Relaxed structures: LuIn2Bi2As

In LuIn2Bi2As at 1 GPa, every Lu atom was replaced by Al, Ti or La. Each began in the structure of LuIn2Bi2As, and the atoms and the lattice relaxed at 1 GPa within its symmetry.

AlIn2Bi2As (P-6m2), at 1 GPa, relaxed in LDA (VASP):
{"group": "P-6m2", "cell": {"a": 4.443, "c": 11.036}, "sites": [["Al", "1b", 0, 0, 0.5], ["As", "1d", "1/3", "2/3", 0.5], ["Bi", "2g", 0, 0, 0.1518], ["In", "2h", "1/3", "2/3", 0.2548]]}

TiIn2Bi2As (P-6m2), at 1 GPa, spin-polarized, relaxed in LDA (VASP):
{"group": "P-6m2", "cell": {"a": 4.462, "c": 10.77}, "sites": [["As", "1d", "1/3", "2/3", 0.5], ["Bi", "2g", 0, 0, 0.1584], ["In", "2h", "1/3", "2/3", 0.2601], ["Ti", "1b", 0, 0, 0.5]]}

LaIn2Bi2As (P-6m2), at 1 GPa, relaxed in LDA (VASP):
{"group": "P-6m2", "cell": {"a": 4.829, "c": 10.786}, "sites": [["As", "1d", "1/3", "2/3", 0.5], ["Bi", "2g", 0, 0, 0.1677], ["In", "2h", "1/3", "2/3", 0.2528], ["La", "1b", 0, 0, 0.5]]}
